Relaxed surfaces of MgB12C2 (Imma)

Miller indices refer to the conventional cell with roughly a = 5.6 Å, b = 9.8 Å, c = 7.9 Å. A slab's termination, or an adsorbate's site, needn't be the most stable one. Unless it was free, the lattice is the bulk crystal's, which may come from another functional.

A (010) slab (72 B, 12 C and 6 Mg atoms), relaxed in r2SCAN with the first 30 atoms held:
90
Lattice="5.603 0 0 0 7.9158 0 0 0 28.2103" pbc="T T F"
Mg 2.801 1.091 12.061
Mg 0 2.867 12.061
B 0 0.163 12.874
B 2.801 3.795 12.874
C 0 4.979 12.925
C 2.801 6.894 12.925
B 2.801 5.394 13.594
B 0 6.48 13.594
B 1.342 4.37 13.679
B 4.261 4.37 13.679
B 1.459 7.504 13.679
B 4.144 7.504 13.679
B 0.905 1.27 13.884
B 4.698 1.27 13.884
B 1.897 2.688 13.884
B 3.706 2.688 13.884
B 1.897 5.228 15.14
B 3.706 5.228 15.14
B 0.905 6.646 15.14
B 4.698 6.646 15.14
B 1.459 0.412 15.345
B 4.144 0.412 15.345
B 1.342 3.546 15.345
B 4.261 3.546 15.345
B 0 1.436 15.429
B 2.801 2.522 15.429
C 2.801 1.021 16.099
C 0 2.937 16.099
B 2.801 4.121 16.149
B 0 7.753 16.149
Mg 0 5.045 7.268
Mg 2.801 6.829 7.268
B 2.801 4.244 7.871
B 0 7.63 7.871
C 2.801 0.975 8.265
C 0 2.983 8.265
B 0 1.424 8.608
B 2.801 2.534 8.608
B 1.436 0.382 8.758
B 4.167 0.382 8.758
B 1.365 3.576 8.758
B 4.238 3.576 8.758
B 1.905 5.241 9.013
B 3.698 5.241 9.013
B 0.896 6.633 9.013
B 4.707 6.633 9.013
B 0.899 1.269 10.224
B 4.704 1.269 10.224
B 1.902 2.689 10.224
B 3.7 2.689 10.224
B 1.353 4.373 10.468
B 4.25 4.373 10.468
B 1.449 7.501 10.468
B 4.154 7.501 10.468
B 2.801 5.394 10.559
B 0 6.48 10.559
B 0 0.169 11.247
B 2.801 3.789 11.247
C 0 4.979 11.209
C 2.801 6.895 11.209
Mg 0 5.038 16.956
Mg 2.801 6.836 16.956
C 2.801 1.026 17.822
C 0 2.932 17.822
B 2.801 4.115 17.786
B 0 7.759 17.786
B 0 1.445 18.489
B 2.801 2.513 18.489
B 1.459 0.426 18.557
B 4.144 0.426 18.557
B 1.342 3.532 18.557
B 4.261 3.532 18.557
B 1.895 5.221 18.753
B 3.708 5.221 18.753
B 0.906 6.653 18.753
B 4.697 6.653 18.753
B 0.908 1.303 20.05
B 4.695 1.303 20.05
B 1.894 2.655 20.05
B 3.709 2.655 20.05
B 1.328 4.333 20.237
B 4.275 4.333 20.237
B 1.473 7.54 20.237
B 4.13 7.54 20.237
B 2.801 5.386 20.328
B 0 6.488 20.328
C 0 4.977 20.654
C 2.801 6.897 20.654
B 0 0.177 20.889
B 2.801 3.781 20.889

A (010) slab (72 B, 12 C and 6 Mg atoms), relaxed in r2SCAN:
90
Lattice="5.603 0 0 0 7.9158 0 0 0 29.0233" pbc="T T F"
Mg 0 2.983 7.346
B 0 0.224 7.99
B 2.801 3.796 8.027
C 0 4.946 8.214
C 2.801 6.913 8.404
B 0 6.478 8.604
B 2.801 5.378 8.702
B 1.334 4.371 8.826
B 4.269 4.371 8.826
B 1.448 7.554 8.751
B 4.155 7.554 8.751
B 0.903 1.311 8.979
B 4.7 1.311 8.979
B 1.904 2.695 8.988
B 3.699 2.695 8.988
B 0.899 6.664 10.228
B 4.704 6.664 10.228
B 1.897 5.238 10.28
B 3.706 5.238 10.28
B 1.458 0.439 10.453
B 4.145 0.439 10.453
B 0 1.465 10.535
B 2.801 2.529 10.546
B 1.35 3.552 10.48
B 4.253 3.552 10.48
C 2.801 1.031 11.199
C 0 2.944 11.217
B 0 7.769 11.217
B 2.801 4.122 11.26
Mg 0 5.048 12.048
Mg 2.801 6.838 12.046
C 2.801 1.023 12.929
C 0 2.937 12.936
B 2.801 4.12 12.885
B 0 7.757 12.864
B 0 1.438 13.597
B 2.801 2.521 13.597
B 1.459 0.412 13.678
B 4.144 0.412 13.678
B 1.341 3.547 13.683
B 4.262 3.547 13.683
B 1.896 5.229 13.884
B 3.707 5.229 13.884
B 0.905 6.647 13.879
B 4.698 6.647 13.879
B 0.905 1.269 15.145
B 4.698 1.269 15.145
B 1.896 2.687 15.139
B 3.707 2.687 15.139
B 1.341 4.369 15.34
B 4.262 4.369 15.34
B 1.459 7.503 15.345
B 4.144 7.503 15.345
B 2.801 5.395 15.426
B 0 6.478 15.427
B 2.801 3.795 16.138
C 0 4.979 16.088
C 2.801 6.893 16.094
B 0 0.159 16.16
Mg 2.801 1.078 16.977
Mg 0 2.868 16.976
B 0 0.147 17.806
B 2.801 3.794 17.763
C 0 4.972 17.807
C 2.801 6.885 17.825
B 1.35 4.364 18.543
B 4.253 4.364 18.543
B 2.801 5.387 18.477
B 0 6.451 18.488
B 1.458 7.477 18.57
B 4.145 7.477 18.57
B 1.897 2.678 18.743
B 3.706 2.678 18.743
B 0.899 1.252 18.795
B 4.704 1.252 18.795
B 1.904 5.221 20.035
B 3.699 5.221 20.035
B 0.903 6.605 20.044
B 4.7 6.605 20.044
B 1.334 3.545 20.197
B 4.269 3.545 20.197
B 1.448 0.362 20.273
B 4.155 0.362 20.273
B 2.801 2.538 20.321
B 0 1.438 20.419
C 2.801 1.003 20.62
C 0 2.97 20.81
B 2.801 4.12 20.996
B 0 7.691 21.034
Mg 0 4.932 21.678

A (101) slab (72 B, 12 C and 6 Mg atoms), relaxed in r2SCAN:
90
Lattice="6.8945 0 0 -0.0736 6.8941 0 0 0 26.8596" pbc="T T F"
Mg 5.744 2.321 6.121
B 6.804 0.89 7.383
B 4.302 3.366 7.383
C 2.981 0.499 7.534
C 3.877 6.433 7.534
B 2.689 3.525 7.614
B 0.012 6.173 7.614
B 1.47 0.216 7.928
B 3.61 4.92 7.928
B 3.274 1.988 7.985
B 5.364 6.742 7.985
B 2.126 4.491 8.823
B 0.984 5.621 8.823
B 5.878 1.286 8.906
B 0.703 1.537 8.859
B 4.707 2.445 8.906
B 1.87 2.758 8.892
B 4.94 4.166 8.859
B 6.148 5.346 8.892
B 1.499 0.187 9.725
B 3.581 4.948 9.725
B 3.208 2.032 9.821
B 5.408 6.677 9.821
B 6.818 0.82 10.31
B 4.232 3.379 10.31
Mg 6.834 3.423 10.334
B 2.472 3.666 10.319
B 0.155 5.958 10.319
C 2.84 0.598 10.568
C 3.978 6.293 10.568
C 1.721 4.003 11.746
C 0.5 5.21 11.746
Mg 4.665 1.231 11.784
B 0.34 1.223 11.948
B 4.63 3.8 11.948
B 2.093 0.928 12.011
B 4.316 5.55 12.011
B 1.364 2.572 12.477
B 5.967 4.839 12.477
B 3.067 4.413 12.602
B 0.896 6.561 12.602
B 6.765 2.198 13.326
B 5.609 3.341 13.326
B 6.49 0.473 13.426
B 2.672 1.819 13.434
B 3.888 3.048 13.426
B 5.201 6.138 13.434
B 2.397 0.094 13.534
B 3.479 5.845 13.534
B 1.298 2.625 14.258
B 6.022 4.773 14.258
B 3.121 4.347 14.383
B 0.83 6.614 14.383
B 0.175 1.364 14.849
B 4.773 3.636 14.849
B 1.928 1.069 14.912
B 4.459 5.386 14.912
Mg 4.497 1.061 15.076
C 1.694 3.976 15.114
C 0.473 5.183 15.114
C 6.322 1.694 16.291
C 5.11 2.893 16.291
B 2.344 1.471 16.549
B 2.039 3.228 16.541
B 6.616 5.52 16.541
Mg 2.255 5.763 16.526
B 4.857 5.807 16.549
B 5.954 0.26 17.039
B 3.68 2.509 17.039
B 0.769 2.105 17.135
B 5.507 4.238 17.135
B 1.565 0.755 18
B 3.284 1.006 17.954
B 1.21 3.565 18.036
B 2.941 3.84 17.968
B 0.068 4.695 18.036
B 4.149 5.02 18
B 0.324 6.429 17.968
B 4.381 6.741 17.954
B 5.888 0.304 18.875
B 0.797 2.076 18.931
B 3.725 2.444 18.875
B 5.478 4.266 18.931
B 2.182 3.013 19.246
B 6.4 5.661 19.246
C 6.182 1.793 19.326
C 5.211 2.753 19.326
B 2.358 1.402 19.476
B 4.787 5.82 19.476
Mg 3.345 6.865 20.738
